Relaxed point defects in AgZnAlMgTe4 (I-4)

Each is one defect in a periodic cell, named by the atoms that it adds and removes. Nearby atoms may have rearranged, and its site needn't be the most stable one. Unless it was free, the lattice is the bulk crystal's, which may come from another functional.

Mg in place of one Ag atom (Ag5Al6Mg7Te24Zn6, charge +1), relaxed in r2SCAN+rVV10:
48
Lattice="3.1519 -9.4558 -6.1307 3.1519 9.4558 -6.1307 9.4558 -3.1519 6.1307" pbc="T T T"
Al 6.336 -3.158 -9.18
Mg 9.479 -0.023 -9.176
Al 6.27 3.157 -9.176
Te 4.854 -4.699 -7.663
Te 7.749 -1.577 -7.651
Te 4.844 1.582 -7.655
Zn 6.332 -6.285 -6.167
Ag 9.436 -3.15 -6.122
Ag 3.158 -3.137 -6.135
Zn 6.296 0.006 -6.115
Zn 12.583 0.026 -6.098
Ag 9.445 3.147 -6.138
Zn 6.315 6.277 -6.094
Te 4.718 -7.748 -4.604
Te 7.881 -4.858 -4.598
Te 14.199 -4.851 -4.606
Te 4.705 -1.444 -4.594
Te 11.008 -1.449 -4.607
Te 7.893 1.45 -4.605
Te 4.704 4.843 -4.603
Al 9.455 -6.302 -3.072
Mg 6.298 -3.148 -3.063
Al 3.161 0.029 -3.082
Al 9.443 -0.004 -3.069
Mg 6.309 3.144 -3.069
Mg 12.58 3.129 -3.088
Al 9.445 6.27 -3.086
Mg 12.575 -3.135 -3.048
Te 10.902 -11.036 -1.536
Te 8.009 -7.863 -1.533
Te 4.589 -4.744 -1.533
Te 10.899 -4.749 -1.528
Te 1.7 -1.566 -1.528
Te 8.005 -1.567 -1.533
Te 4.61 1.553 -1.524
Te 10.901 1.554 -1.534
Te 7.992 4.754 -1.525
Zn 9.45 -3.153 -0.012
Ag 6.323 -0.005 -0.001
Ag 12.596 -0.005 -0.006
Zn 9.439 3.141 -0.042
Te 11.056 -7.999 1.52
Te 7.865 -4.606 1.515
Te 4.755 -1.701 1.524
Te 11.038 -1.706 1.52
Te 7.87 1.717 1.518
Mg 9.479 0.029 3.032
Mg 9.453 -3.145 6.122

Zn in place of one Te atom (Ag6Al6Mg6Te23Zn7, charge -2), loosely relaxed in r2SCAN+rVV10:
48
Lattice="3.1519 -9.4558 -6.1307 3.1519 9.4558 -6.1307 9.4558 -3.1519 6.1307" pbc="T T T"
Ag 6.773 -0.132 -11.617
Al 6.2 -3.154 -9.131
Te 7.727 -1.522 -7.729
Te 4.747 1.661 -7.628
Te 4.989 -4.822 -7.531
Ag 3.196 -3.228 -6.154
Ag 9.495 -3.011 -6.228
Zn 6.264 0.045 -6.195
Zn 6.447 -6.565 -5.807
Zn 4.59 -7.398 -4.688
Te 7.92 1.482 -4.675
Te 14.108 -4.867 -4.593
Te 8.057 -4.761 -4.641
Te 4.744 -1.465 -4.627
Te 11.04 -1.372 -4.626
Te 4.686 4.951 -4.591
Mg 5.8 -9.544 -3.774
Al 3.025 -6.314 -3.27
Mg 6.319 3.197 -3.158
Al 9.418 -6.309 -3.053
Mg 6.292 -3.247 -3.087
Al 3.214 -0.01 -3.057
Al 9.434 0.022 -3.098
Mg 12.573 -3.115 -3.05
Te 7.808 -7.972 -1.826
Te 4.501 -4.765 -1.589
Te 8.025 -1.595 -1.569
Te 4.71 1.577 -1.603
Te 10.915 -4.771 -1.504
Te 1.727 -1.531 -1.525
Te 10.852 1.59 -1.518
Te 8.008 4.753 -1.546
Te 11.02 -11.135 -1.305
Zn 9.367 -9.352 -0.166
Ag 6.353 -6.306 -0.164
Zn 3.229 -3.14 -0.007
Zn 9.486 -3.148 0.016
Ag 6.324 -0.028 -0.034
Ag 12.547 0.061 0.082
Zn 9.371 3.12 0.051
Te 10.831 -7.867 1.463
Te 7.817 -4.573 1.495
Te 4.802 -1.706 1.562
Te 11.029 -1.7 1.598
Te 7.862 1.627 1.609
Mg 9.394 -6.211 3.096
Al 6.377 -3.099 3.146
Mg 9.483 -0.008 3.238

Zn in place of one Te atom (Ag6Al6Mg6Te23Zn7, charge -4), relaxed in r2SCAN+rVV10:
48
Lattice="3.1519 -9.4558 -6.1307 3.1519 9.4558 -6.1307 9.4558 -3.1519 6.1307" pbc="T T T"
Ag 7.009 -0.592 -11.411
Al 6.276 -3.056 -9.185
Te 7.823 -1.483 -7.73
Te 5.081 -4.695 -7.57
Te 4.754 1.627 -7.616
Ag 3.184 -3.26 -6.15
Ag 9.446 -3.138 -6.186
Zn 6.297 0.003 -6.202
Zn 6.236 -6.674 -5.855
Zn 4.274 -7.589 -4.943
Te 11.07 -1.393 -4.675
Te 7.912 1.489 -4.671
Te 7.97 -4.906 -4.619
Te 14.031 -4.923 -4.622
Te 4.746 -1.475 -4.624
Te 4.672 4.924 -4.642
Mg 5.965 -9.264 -3.754
Al 3.126 -6.384 -3.27
Mg 6.304 -3.259 -3.082
Mg 12.582 -3.115 -3.067
Al 3.177 -0.003 -3.092
Al 9.455 0 -3.144
Mg 6.338 3.248 -3.11
Al 9.441 -6.37 -3.042
Te 7.983 -8.069 -1.702
Te 1.615 -1.544 -1.676
Te 4.533 -4.802 -1.601
Te 8.03 -1.586 -1.596
Te 4.686 1.563 -1.638
Te 8.047 4.793 -1.583
Te 10.919 -4.78 -1.525
Te 10.826 1.581 -1.545
Te 11.724 -10.989 -0.716
Ag 6.423 -6.344 -0.168
Zn 3.118 -3.12 -0.167
Zn 9.707 -9.414 -0.064
Zn 9.421 -3.227 0.027
Ag 6.233 -0.095 -0.016
Zn 9.236 3.082 -0.009
Ag 12.517 0.033 0.051
Te 4.603 -1.754 1.435
Te 7.659 -4.455 1.479
Te 10.881 -7.795 1.635
Te 10.979 -1.7 1.57
Te 7.858 1.529 1.63
Mg 9.203 -6.127 2.973
Al 6.503 -2.538 3.312
Mg 9.548 0.002 3.357

Zn in place of one Te atom (Ag6Al6Mg6Te23Zn7, charge -1, atomic moments summing to 0.5 μB), relaxed in r2SCAN+rVV10:
48
Lattice="3.1519 -9.4558 -6.1307 3.1519 9.4558 -6.1307 9.4558 -3.1519 6.1307" pbc="T T T"
Ag 6.801 -0.07 -11.738
Al 6.099 3.177 -9.317
Al 6.259 -3.18 -9.1
Te 7.766 -1.475 -7.782
Te 4.725 1.641 -7.615
Te 4.976 -4.848 -7.52
Ag 3.168 -3.244 -6.153
Ag 9.391 -3.058 -6.192
Zn 6.283 0.039 -6.205
Zn 6.454 -6.718 -5.967
Zn 4.541 -7.289 -4.652
Te 7.926 -4.864 -4.667
Te 4.74 -1.479 -4.666
Te 7.924 1.471 -4.673
Te 14.206 -4.843 -4.558
Te 10.995 -1.419 -4.63
Te 4.695 4.91 -4.579
Mg 5.973 -9.393 -3.701
Al 9.409 -6.309 -3.077
Mg 6.269 -3.235 -3.09
Mg 12.561 -3.134 -3.054
Al 3.22 -0.019 -3.095
Al 9.432 0.014 -3.089
Mg 6.372 3.209 -3.146
Mg 12.522 3.264 -3.018
Te 7.816 -7.955 -1.794
Te 4.483 -4.755 -1.574
Te 8.025 -1.617 -1.577
Te 4.77 1.513 -1.639
Te 10.898 -4.789 -1.52
Te 1.754 -1.525 -1.511
Te 10.855 1.589 -1.514
Te 8.005 4.783 -1.506
Te 11.015 -11.105 -1.321
Zn 9.34 -9.393 -0.129
Ag 6.328 -6.288 -0.144
Zn 9.479 -3.165 0.011
Zn 3.212 -3.144 0.029
Ag 6.393 -0.034 0.005
Zn 9.435 3.176 0.043
Ag 12.532 0.054 0.085
Te 10.803 -7.872 1.479
Te 7.797 -4.56 1.506
Te 4.803 -1.691 1.549
Te 11.02 -1.712 1.591
Te 7.898 1.686 1.589
Al 6.36 -3.089 3.158
Mg 9.472 0.001 3.201

Zn in place of one Te atom (Ag6Al6Mg6Te23Zn7, charge -3, atomic moments summing to 0.4 μB), loosely relaxed in r2SCAN+rVV10:
48
Lattice="3.1519 -9.4558 -6.1307 3.1519 9.4558 -6.1307 9.4558 -3.1519 6.1307" pbc="T T T"
Ag 6.928 -0.445 -11.654
Al 6.249 -3.09 -9.136
Te 7.811 -1.44 -7.784
Te 4.759 1.666 -7.619
Te 5.089 -4.775 -7.512
Ag 3.208 -3.257 -6.164
Ag 9.427 -3.038 -6.2
Zn 6.308 0.038 -6.223
Zn 6.327 -6.723 -5.684
Zn 4.246 -7.54 -4.966
Te 4.778 -1.466 -4.652
Te 14.088 -4.876 -4.602
Te 8.016 -4.843 -4.626
Te 11.045 -1.38 -4.64
Te 7.917 1.495 -4.649
Te 4.703 4.94 -4.593
Mg 5.886 -9.223 -3.817
Al 3.085 -6.36 -3.295
Mg 6.324 -3.234 -3.091
Mg 12.594 -3.097 -3.055
Al 3.24 -0.017 -3.076
Al 9.451 0.021 -3.102
Mg 6.311 3.203 -3.103
Mg 12.46 3.255 -3.093
Al 9.444 -6.32 -3.025
Te 7.896 -7.994 -1.745
Te 1.75 -1.629 -1.652
Te 4.55 -4.794 -1.619
Te 8.04 -1.584 -1.56
Te 4.701 1.547 -1.578
Te 10.936 -4.757 -1.497
Te 10.846 1.589 -1.506
Te 8.012 4.772 -1.525
Te 11.197 -11.168 -1.179
Zn 9.509 -9.386 -0.134
Ag 6.371 -6.316 -0.146
Zn 3.239 -3.171 -0.049
Zn 9.485 -3.156 0.039
Ag 6.306 -0.068 0.015
Ag 12.553 0.055 0.093
Zn 9.328 3.102 0.066
Te 10.854 -7.846 1.522
Te 7.76 -4.513 1.5
Te 4.705 -1.701 1.562
Te 11.031 -1.693 1.618
Te 7.879 1.581 1.659
Al 6.375 -2.959 3.197
Mg 9.552 0.007 3.349

Zn in place of one Ag atom (Ag5Al6Mg6Te24Zn7, charge +1), relaxed in r2SCAN+rVV10:
48
Lattice="3.1519 -9.4558 -6.1307 3.1519 9.4558 -6.1307 9.4558 -3.1519 6.1307" pbc="T T T"
Al 6.345 -3.131 -9.201
Mg 9.462 -0.026 -9.202
Al 6.253 3.14 -9.191
Te 4.85 -4.67 -7.683
Te 7.752 -1.576 -7.643
Te 4.838 1.575 -7.648
Zn 6.297 -6.291 -6.188
Zn 3.151 -9.442 -6.122
Ag 9.418 -3.171 -6.11
Zn 6.283 -0.007 -6.103
Zn 12.606 -0.007 -6.099
Zn 6.318 6.296 -6.091
Te 4.659 -7.79 -4.663
Te 14.255 -4.792 -4.665
Te 7.852 -4.883 -4.597
Te 10.998 -1.455 -4.613
Te 4.677 -1.445 -4.571
Te 7.891 1.449 -4.611
Te 4.714 4.849 -4.602
Al 9.452 -6.309 -3.075
Mg 6.292 -3.149 -3.061
Mg 12.589 -3.133 -3.07
Al 3.135 0.038 -3.057
Al 9.442 -0.002 -3.071
Mg 6.311 3.143 -3.066
Mg 12.585 3.149 -3.061
Al 9.473 6.255 -3.069
Te 10.906 -4.747 -1.55
Te 10.968 -11.101 -1.48
Te 8.023 -7.897 -1.546
Te 4.574 -4.749 -1.546
Te 8.003 -1.566 -1.534
Te 1.645 -1.503 -1.454
Te 4.609 1.557 -1.519
Te 10.905 1.552 -1.534
Te 7.99 4.756 -1.522
Ag 6.301 -6.319 -0.027
Ag 12.603 -6.287 -0.004
Zn 9.46 -3.155 -0.023
Ag 6.34 0.016 0.009
Ag 12.6 0 0
Zn 9.465 3.166 -0.048
Te 11.043 -7.99 1.528
Te 7.874 -4.616 1.503
Te 4.788 -1.703 1.536
Te 11.032 -1.699 1.522
Te 7.899 1.735 1.526
Mg 9.476 0.018 3.054

Al in place of one Te atom (Ag6Al7Mg6Te23Zn6, charge +1), relaxed in r2SCAN+rVV10:
48
Lattice="3.1519 -9.4558 -6.1307 3.1519 9.4558 -6.1307 9.4558 -3.1519 6.1307" pbc="T T T"
Al 6.327 -3.114 -9.232
Al 6.211 2.984 -9.092
Mg 9.871 -0.457 -8.764
Te 4.879 -4.679 -7.719
Te 7.667 -1.527 -7.633
Te 4.698 1.585 -7.502
Zn 6.205 -6.567 -6.355
Ag 9.327 -3.166 -6.097
Ag 9.415 3.223 -6.073
Zn 6.226 0.042 -6.039
Zn 12.565 0.085 -6.027
Al 4.351 -7.457 -4.963
Te 7.748 -5.024 -4.704
Te 14.265 -4.726 -4.608
Te 4.705 -1.541 -4.619
Te 10.984 -1.467 -4.603
Te 7.916 1.443 -4.596
Te 4.746 4.895 -4.593
Al 9.424 -6.313 -3.146
Mg 6.299 -3.253 -3.092
Al 3.213 -0.013 -3.124
Mg 6.398 3.22 -3.095
Mg 12.574 -3.144 -3.022
Al 9.45 -0.008 -3.043
Te 4.719 1.535 -1.66
Te 10.866 -4.787 -1.57
Te 8.001 -1.626 -1.569
Te 10.932 -10.883 -1.51
Te 7.987 -7.795 -1.495
Te 4.561 -4.791 -1.544
Te 1.819 -1.529 -1.479
Te 10.892 1.598 -1.526
Te 8.025 4.847 -1.502
Ag 12.568 -6.334 -0.053
Ag 6.399 0.034 -0.06
Zn 3.226 -3.177 0.036
Zn 9.462 -3.178 -0.028
Zn 9.499 3.25 -0.02
Ag 12.507 0.096 0.116
Te 4.887 -1.71 1.491
Te 11.024 -1.747 1.54
Te 7.904 1.766 1.472
Te 11.072 -8.005 1.588
Te 7.929 -4.622 1.565
Mg 9.507 0.074 2.983
Mg 9.515 -6.287 3.134
Al 6.417 -3.15 3.095
Ag 9.45 -3.127 5.938

Al in place of one Te atom (Ag6Al7Mg6Te23Zn6, charge +3), relaxed in r2SCAN+rVV10:
48
Lattice="3.1519 -9.4558 -6.1307 3.1519 9.4558 -6.1307 9.4558 -3.1519 6.1307" pbc="T T T"
Al 6.286 -3.189 -9.259
Mg 9.728 -0.396 -8.722
Al 5.465 3.673 -8.262
Te 5.045 1.212 -7.854
Te 4.812 -4.814 -7.721
Te 7.689 -1.764 -7.574
Zn 6.644 -6.151 -6.469
Ag 3.526 3.087 -6.466
Ag 9.434 -3.338 -6.097
Ag 3.214 -3.249 -6.107
Zn 12.479 0.004 -6.087
Zn 6.364 -0.129 -5.969
Ag 9.44 3.22 -5.995
Al 3.6 -6.963 -5.266
Te 14.267 -4.81 -4.651
Te 4.681 -1.522 -4.56
Te 10.979 -1.538 -4.634
Te 7.939 1.405 -4.597
Te 4.743 4.849 -4.644
Te 7.806 -4.958 -4.517
Al 9.486 -6.4 -3.084
Mg 12.471 -3.303 -3.12
Al 9.478 -0.055 -3.072
Al 3.162 0.047 -3.126
Mg 6.382 3.154 -3.106
Mg 6.241 -3.187 -3.015
Te 10.897 -10.885 -1.576
Te 8.054 -1.64 -1.564
Te 4.733 1.474 -1.583
Te 11.009 1.503 -1.575
Te 7.954 -7.789 -1.452
Te 10.914 -4.888 -1.489
Te 1.728 -1.436 -1.476
Te 8.079 4.718 -1.541
Te 4.515 -4.715 -1.374
Ag 12.562 -12.482 -0.075
Zn 9.579 -3.136 -0.05
Zn 9.578 3.141 -0.056
Ag 6.467 -0.024 -0.033
Zn 3.184 -2.991 0.132
Te 11.245 -1.621 1.329
Te 7.925 -4.502 1.501
Te 7.936 1.74 1.46
Te 11.071 -8.082 1.611
Te 4.837 -1.594 1.566
Mg 9.51 -0.059 2.838
Mg 9.405 -6.133 3.122
Al 6.333 -3.16 3.065

Al in place of one Te atom (Ag6Al7Mg6Te23Zn6, charge -1), loosely relaxed in r2SCAN+rVV10:
48
Lattice="3.1519 -9.4558 -6.1307 3.1519 9.4558 -6.1307 9.4558 -3.1519 6.1307" pbc="T T T"
Ag 7.128 -0.326 -11.367
Mg 9.201 -0.197 -9.515
Al 6.238 -3.131 -9.185
Te 4.889 -4.741 -7.681
Te 7.705 -1.624 -7.61
Te 4.764 1.639 -7.629
Ag 3.177 -3.189 -6.155
Zn 6.266 0.051 -6.16
Ag 9.544 -3.083 -6.146
Zn 6.281 -6.381 -6.029
Al 4.671 -7.479 -4.685
Te 7.956 -4.798 -4.664
Te 7.918 1.481 -4.657
Te 14.168 -4.816 -4.638
Te 4.714 -1.443 -4.618
Te 11.041 -1.388 -4.599
Te 4.712 4.936 -4.616
Al 3.024 -6.296 -3.201
Al 9.385 -6.325 -3.108
Mg 6.291 -3.185 -3.093
Al 3.193 0.022 -3.055
Al 9.431 0.017 -3.083
Mg 6.315 3.187 -3.139
Mg 12.578 -3.142 -3.045
Mg 12.572 3.212 -3.027
Te 7.81 -7.967 -1.77
Te 4.539 -4.759 -1.602
Te 10.88 -4.796 -1.553
Te 8.017 -1.579 -1.556
Te 4.652 1.619 -1.58
Te 1.731 -1.521 -1.514
Te 10.868 1.575 -1.518
Te 8.015 4.738 -1.545
Te 11.015 -11.135 -1.328
Zn 9.37 -9.4 -0.14
Ag 6.349 -6.301 -0.116
Ag 6.309 0.018 -0.053
Zn 3.234 -3.155 -0.038
Zn 9.495 -3.169 -0.02
Zn 9.406 3.132 0.026
Ag 12.568 0.053 0.066
Te 10.874 -7.904 1.465
Te 7.857 -4.595 1.501
Te 4.847 -1.754 1.524
Te 11.028 -1.712 1.548
Te 7.865 1.665 1.567
Al 6.394 -3.135 3.137
Mg 9.436 -0.051 3.148

Al in place of one Te atom (Ag6Al7Mg6Te23Zn6, charge -3), relaxed in r2SCAN+rVV10:
48
Lattice="3.1519 -9.4558 -6.1307 3.1519 9.4558 -6.1307 9.4558 -3.1519 6.1307" pbc="T T T"
Al 6.232 -3.068 -9.203
Te 7.78 -1.547 -7.704
Te 5.011 -4.708 -7.612
Te 4.822 1.648 -7.626
Ag 9.475 -3.098 -6.156
Zn 6.275 -0.01 -6.2
Ag 3.17 -3.263 -6.128
Ag 3.242 9.348 -6.055
Zn 6.25 -6.533 -5.825
Al 4.499 -7.809 -4.909
Te 7.904 1.458 -4.655
Te 7.993 -4.844 -4.603
Te 14.085 -4.827 -4.646
Te 4.746 -1.48 -4.613
Te 11.043 -1.4 -4.607
Te 4.679 4.946 -4.628
Mg 6.052 -9.165 -3.303
Al 3.335 -6.471 -3.237
Mg 6.278 3.185 -3.155
Mg 6.318 -3.228 -3.065
Al 3.212 0 -3.065
Al 9.445 0.017 -3.089
Al 9.456 -6.303 -3.016
Mg 12.623 -3.088 -3.034
Te 8.007 -7.912 -1.553
Te 1.696 -1.584 -1.634
Te 4.66 1.595 -1.588
Te 7.981 4.745 -1.577
Te 10.916 -11.122 -1.471
Te 4.568 -4.731 -1.542
Te 10.948 -4.739 -1.492
Te 8.019 -1.566 -1.541
Te 10.85 1.595 -1.519
Ag 6.329 -6.276 -0.076
Zn 3.173 -3.11 -0.053
Zn 9.554 -9.377 0.001
Zn 9.485 -3.139 0.022
Ag 6.265 -0.023 -0.01
Ag 12.57 0.036 0.034
Zn 9.336 3.12 0.047
Te 7.808 -4.529 1.509
Te 4.642 -1.637 1.547
Te 10.989 -7.948 1.624
Te 11.039 -1.682 1.586
Te 7.853 1.614 1.621
Mg 9.371 -6.256 3.017
Al 6.238 -3.037 3.034
Mg 9.522 0.004 3.274

Al in place of one Te atom (Ag6Al7Mg6Te23Zn6, charge +2, atomic moments summing to 0.5 μB), relaxed in r2SCAN+rVV10:
48
Lattice="3.1519 -9.4558 -6.1307 3.1519 9.4558 -6.1307 9.4558 -3.1519 6.1307" pbc="T T T"
Al 6.35 -3.126 -9.24
Al 6.167 3.133 -9.064
Mg 9.891 -0.521 -8.714
Te 4.828 -4.679 -7.741
Te 7.652 -1.556 -7.61
Te 4.765 1.549 -7.585
Zn 6.325 -6.345 -6.37
Ag 9.343 -3.178 -6.118
Zn 6.374 6.268 -6.06
Zn 6.247 0.044 -6.02
Zn 12.537 0.067 -6.041
Ag 9.422 3.186 -6.049
Al 4.192 -7.36 -5.154
Te 7.768 -4.978 -4.641
Te 14.261 -4.765 -4.605
Te 4.69 -1.504 -4.601
Te 10.975 -1.471 -4.612
Te 7.896 1.45 -4.565
Te 4.747 4.849 -4.588
Al 9.444 -6.341 -3.122
Mg 6.289 -3.188 -3.075
Mg 12.557 -3.164 -3.062
Al 3.175 -0.004 -3.103
Al 9.454 -0.006 -3.044
Mg 6.371 3.194 -3.035
Mg 12.662 3.174 -2.973
Te 10.869 -4.782 -1.573
Te 8.013 -1.613 -1.557
Te 4.668 1.511 -1.581
Te 10.933 -10.882 -1.516
Te 7.976 -7.808 -1.496
Te 4.596 -4.788 -1.53
Te 10.912 1.573 -1.523
Te 8.038 4.821 -1.492
Te 1.809 -1.531 -1.443
Ag 12.59 -6.295 -0.052
Zn 9.463 -3.181 -0.032
Ag 6.404 0.015 -0.043
Zn 9.507 3.221 -0.024
Ag 12.572 0.044 0.052
Te 11.074 -7.989 1.539
Te 4.898 -1.733 1.507
Te 11.053 -1.745 1.5
Te 7.9 1.758 1.467
Te 7.949 -4.641 1.553
Mg 9.498 0.04 2.931
Al 6.426 -3.194 3.089
Ag 9.411 -3.143 5.957

Al in place of one Te atom (Ag6Al7Mg6Te23Zn6, charge -2, atomic moments summing to 0.3 μB), relaxed in r2SCAN+rVV10:
48
Lattice="3.1519 -9.4558 -6.1307 3.1519 9.4558 -6.1307 9.4558 -3.1519 6.1307" pbc="T T T"
Ag 6.926 -0.272 -11.607
Al 6.232 -3.101 -9.194
Te 7.743 -1.591 -7.654
Te 4.946 -4.728 -7.65
Te 4.788 1.63 -7.622
Zn 6.278 0.016 -6.17
Ag 3.173 -3.222 -6.143
Ag 9.525 -3.096 -6.142
Zn 6.328 -6.439 -6.006
Al 4.597 -7.515 -4.797
Te 7.922 1.467 -4.661
Te 7.987 -4.823 -4.637
Te 14.133 -4.827 -4.636
Te 4.728 -1.465 -4.615
Te 11.054 -1.388 -4.61
Te 4.692 4.934 -4.611
Mg 5.916 -9.458 -3.452
Al 3.14 -6.351 -3.18
Mg 6.318 3.191 -3.154
Al 9.409 -6.333 -3.056
Mg 6.302 -3.225 -3.085
Al 3.196 0.003 -3.061
Al 9.442 0.008 -3.093
Mg 12.589 -3.123 -3.045
Te 7.901 -7.987 -1.701
Te 1.723 -1.575 -1.574
Te 8.016 -1.583 -1.558
Te 4.688 1.588 -1.601
Te 8.011 4.743 -1.559
Te 10.904 -4.775 -1.523
Te 4.562 -4.748 -1.545
Te 10.865 1.576 -1.526
Te 11.027 -11.172 -1.335
Zn 9.482 -9.389 -0.099
Ag 6.365 -6.318 -0.122
Zn 9.478 -3.159 0.006
Zn 3.214 -3.133 -0.018
Ag 6.299 -0.02 -0.015
Zn 9.393 3.123 0.029
Ag 12.566 0.039 0.055
Te 10.923 -7.913 1.54
Te 7.812 -4.56 1.502
Te 4.745 -1.685 1.566
Te 11.027 -1.697 1.574
Te 7.866 1.643 1.59
Mg 9.382 -6.239 3.056
Al 6.344 -3.066 3.121
Mg 9.458 -0.031 3.221

Al in place of one Ag atom (Ag5Al7Mg6Te24Zn6, charge +2), relaxed in r2SCAN+rVV10:
48
Lattice="3.1519 -9.4558 -6.1307 3.1519 9.4558 -6.1307 9.4558 -3.1519 6.1307" pbc="T T T"
Al 6.389 -3.132 -9.18
Mg 9.481 -0.06 -9.181
Al 6.212 3.149 -9.166
Te 4.847 -4.641 -7.684
Te 7.744 -1.556 -7.62
Te 4.829 1.564 -7.636
Zn 6.32 -6.261 -6.234
Al 3.157 -9.448 -6.126
Ag 9.391 -3.181 -6.1
Zn 6.269 0.005 -6.064
Zn 12.574 0.018 -6.058
Zn 6.354 6.259 -6.041
Te 4.65 -7.798 -4.674
Te 14.265 -4.782 -4.679
Te 7.831 -4.891 -4.588
Te 10.98 -1.462 -4.62
Te 4.656 -1.445 -4.556
Te 7.898 1.459 -4.612
Te 4.709 4.838 -4.6
Al 9.455 -6.306 -3.085
Mg 6.286 -3.141 -3.06
Mg 12.565 -3.105 -3.059
Al 9.432 -0.003 -3.075
Al 3.143 0.083 -3.073
Mg 6.316 3.136 -3.066
Mg 12.559 3.133 -3.078
Al 9.473 6.209 -3.087
Te 8.033 -7.903 -1.559
Te 4.572 -4.753 -1.553
Te 10.91 -4.751 -1.56
Te 10.982 -11.108 -1.468
Te 7.999 -1.566 -1.541
Te 10.91 1.54 -1.537
Te 4.62 1.551 -1.505
Te 7.979 4.763 -1.515
Te 1.646 -1.5 -1.44
Zn 9.46 -3.156 -0.052
Zn 9.447 3.141 -0.094
Ag 6.304 -6.331 -0.042
Ag 12.597 -6.268 -0.004
Ag 6.368 0.018 0.013
Ag 12.596 -0.007 0.001
Te 11.049 -7.981 1.522
Te 7.883 -4.626 1.481
Te 4.816 -1.702 1.54
Te 11.019 -1.701 1.507
Te 7.914 1.742 1.527
Mg 9.51 0.041 3.035

Al in place of one Zn atom (Ag12Al13Mg12Te48Zn11, charge +1), relaxed in r2SCAN+rVV10:
96
Lattice="-9.4558 -9.4558 -6.1307 9.4558 -9.4558 -6.1307 6.3039 -6.3039 12.2614" pbc="T T T"
Te 1.57 -17.214 -10.74
Al 0.049 -15.738 -9.214
Te -1.445 -17.316 -7.648
Te 1.454 -14.19 -7.65
Ag 3.163 -15.752 -6.156
Ag 3.163 -22.068 -6.108
Al 0.001 -18.91 -6.133
Ag -3.163 -15.742 -6.105
Zn -6.299 -12.604 -6.142
Zn 0.003 -12.59 -6.132
Zn 6.293 -12.621 -6.139
Ag -3.151 -9.453 -6.129
Te 4.729 -20.355 -4.613
Te 1.587 -17.468 -4.61
Te 4.706 -14.063 -4.597
Te -1.588 -14.041 -4.609
Te -4.724 -11.158 -4.602
Te 1.592 -11.152 -4.605
Te 7.883 -11.151 -4.614
Te -1.586 -7.748 -4.61
Te 4.724 -7.744 -4.593
Mg 6.3 -15.771 -3.07
Al -3.153 -12.592 -3.061
Al 3.14 -12.608 -3.066
Al 9.407 -12.628 -3.087
Mg 6.272 -9.487 -3.076
Mg -6.268 -9.421 -3.078
Mg 0.001 -9.448 -3.064
Al -3.139 -6.295 -3.072
Al 3.148 -6.303 -3.058
Al 3.174 -18.958 -3.045
Mg -0.034 -15.728 -3.047
Te 1.695 -20.474 -1.515
Te 4.585 -17.357 -1.535
Te -4.604 -14.154 -1.53
Te 1.703 -14.178 -1.531
Te 8.003 -14.172 -1.517
Te -1.695 -11.048 -1.528
Te 4.593 -11.05 -1.52
Te 10.898 -11.046 -1.524
Te -4.584 -7.861 -1.521
Te 1.7 -7.856 -1.52
Te -1.697 -4.74 -1.528
Te 4.61 -4.748 -1.529
Ag 0.002 -18.908 0.012
Ag 6.3 -18.915 0.001
Zn 3.152 -15.758 0.001
Zn 9.461 -15.773 -0.005
Zn -3.153 -15.743 0.003
Ag 0.007 -12.605 -0.001
Ag 6.292 -12.618 -0.016
Zn -3.127 -9.452 -0.005
Zn 3.136 -9.457 -0.007
Ag 0.002 -6.294 0.006
Te 4.74 -20.633 1.539
Te 1.57 -17.204 1.528
Te 7.864 -17.206 1.52
Te -1.556 -14.308 1.523
Te 4.744 -14.306 1.528
Te 11.046 -14.318 1.519
Te 1.562 -10.9 1.527
Te 7.866 -10.892 1.523
Te -1.556 -8.002 1.527
Te 4.728 -8.003 1.514
Te 1.565 -4.576 1.535
Mg 3.156 -18.906 3.072
Mg 9.469 -18.904 3.054
Al 0.006 -15.755 3.065
Al 6.306 -15.759 3.064
Al 12.616 -15.766 3.067
Mg -3.138 -12.612 3.074
Mg 3.151 -12.601 3.065
Mg 9.49 -12.636 3.083
Al 0.001 -9.454 3.065
Al 6.278 -9.403 3.086
Mg 3.143 -6.293 3.074
Te -1.441 -17.318 4.6
Te 4.856 -17.312 4.606
Te 11.16 -17.314 4.609
Te 1.455 -14.199 4.603
Te 7.753 -14.19 4.595
Te 14.061 -14.202 4.601
Te -1.443 -11.013 4.61
Te 4.878 -11.017 4.591
Te 1.453 -7.898 4.6
Te 7.762 -7.891 4.613
Ag -3.144 -15.763 6.123
Ag 9.456 -15.75 6.132
Zn 0.016 -12.603 6.126
Zn 6.315 -12.606 6.134
Zn 12.618 -12.619 6.13
Ag 3.165 -9.452 6.122
Te 1.601 -11.156 7.649
Te 7.9 -11.161 7.657
Te 4.724 -7.748 7.655
Mg 6.312 -9.455 9.196
